Relaxed surfaces of InSe2 (C2/m)

Miller indices refer to the conventional cell with roughly a = 7.4 Å, b = 4.0 Å, c = 11.6 Å, beta = 96.2°. A slab's termination, or an adsorbate's site, needn't be the most stable one. Unless it was free, the lattice is the bulk crystal's, which may come from another functional.

A (001) slab with N added as an adsorbate (6 In, 1 N and 12 Se atoms, net moment 0.1 μB), relaxed in RPBE with the first 9 atoms held:
19
Lattice="-5.8637 3.6423 0 -5.8637 -3.6423 0 0 0 22.4994" pbc="T T F"
Se -7.818 -1.179 5.807
Se -3.909 -1.179 5.807
Se -5.864 2.464 5.807
In -5.864 -2.498 7.157
In -7.818 1.144 7.157
In -3.909 1.144 7.157
Se -9.773 0.106 8.925
Se -5.864 0.106 8.925
Se -1.955 0.106 8.925
Se -4.066 -2.42 11.049
Se -6.052 1.263 10.993
Se -2.097 1.178 11.081
In -5.991 -3.538 12.757
In -7.902 0.205 12.837
In -4.177 0.388 12.824
N -7.132 2.085 13.795
Se -6.031 -1.241 14.161
Se -9.873 -0.971 14.263
Se -2.64 -0.826 14.72

A (001) slab with N added as an adsorbate (6 In, 1 N and 12 Se atoms, net moment 1 μB), relaxed in RPBE with the first 9 atoms held:
19
Lattice="-5.8637 3.6423 0 -5.8637 -3.6423 0 0 0 22.4994" pbc="T T F"
Se -7.818 -1.179 5.807
Se -3.909 -1.179 5.807
Se -5.864 2.464 5.807
In -5.864 -2.498 7.157
In -7.818 1.144 7.157
In -3.909 1.144 7.157
Se -9.773 0.106 8.925
Se -5.864 0.106 8.925
Se -1.955 0.106 8.925
Se -4.008 -2.381 11.022
Se -5.967 1.319 10.961
Se -2.058 1.209 11.075
In -5.923 -3.476 12.756
In -7.829 0.26 12.772
In -4.102 0.48 12.871
N -7.125 2.159 13.703
Se -5.953 -1.159 14.11
Se -9.78 -0.872 14.254
Se -2.581 -0.837 14.76

A (001) slab (6 In and 12 Se atoms), relaxed in RPBE with the first 9 atoms held:
18
Lattice="-5.8637 3.6423 0 -5.8637 -3.6423 0 0 0 22.4994" pbc="T T F"
Se -7.818 -1.179 5.807
Se -3.909 -1.179 5.807
Se -5.864 2.464 5.807
In -5.864 -2.498 7.157
In -7.818 1.144 7.157
In -3.909 1.144 7.157
Se -9.773 0.106 8.925
Se -5.864 0.106 8.925
Se -1.955 0.106 8.925
Se -9.768 1.157 11.071
Se -5.858 1.158 11.071
Se -1.949 1.157 11.07
In -5.855 -3.521 12.84
In -7.809 0.122 12.842
In -3.9 0.122 12.838
Se -9.763 -1.198 14.191
Se -5.852 -1.197 14.19
Se -1.945 -1.196 14.191

A (001) slab (2 In and 4 Se atoms), relaxed in r2SCAN+rVV10:
6
Lattice="3.9091 0 0 -1.9546 3.6423 0 0 0 22.3928" pbc="T T F"
Se 1.955 2.417 7.167
In 0 1.095 8.456
Se 1.955 0.06 10.164
Se 1.955 1.195 12.229
In 0 0.16 13.936
Se 0 2.481 15.226
